Relaxed surfaces of MoZnO4 (I-4)

Miller indices refer to the conventional cell with roughly a = 5.7 Å, c = 8.5 Å. A slab's termination, or an adsorbate's site, needn't be the most stable one. Unless it was free, the lattice is the bulk crystal's, which may come from another functional.

A (112) slab (5 Mo, 20 O and 5 Zn atoms), relaxed in r2SCAN with the first 16 atoms held:
30
Lattice="5.9687 0 0 0 8.4077 0 0 0 29.3736" pbc="T T F"
O 1.586 0.849 11.482
O 4.698 1.162 11.479
Mo 0.047 0 11.591
Zn 3.031 2.102 11.591
O 5.918 7.559 13.131
O 2.932 3.042 13.259
O 4.593 5.052 14.466
O 1.737 5.365 14.463
Mo 3.055 4.204 14.576
Zn 0.07 6.306 14.576
O 2.957 3.355 16.115
O 5.94 7.246 16.243
O 4.745 1.162 17.448
O 1.633 0.849 17.45
Mo 0.094 0 17.56
Zn 3.078 2.102 17.56
O 2.762 3.116 7.434
O 4.81 4.855 8.376
Mo 3.144 4.227 8.648
O 1.986 5.605 8.615
Zn 0.213 5.898 8.99
O 3.021 3.424 10.228
O 5.87 7.242 10.266
O 5.94 7.539 19.1
O 3.091 3.061 19.196
Zn 0.271 5.982 20.111
O 2.056 5.569 20.247
Mo 3.211 4.219 20.536
O 4.874 4.902 20.657
O 2.823 3.428 21.975
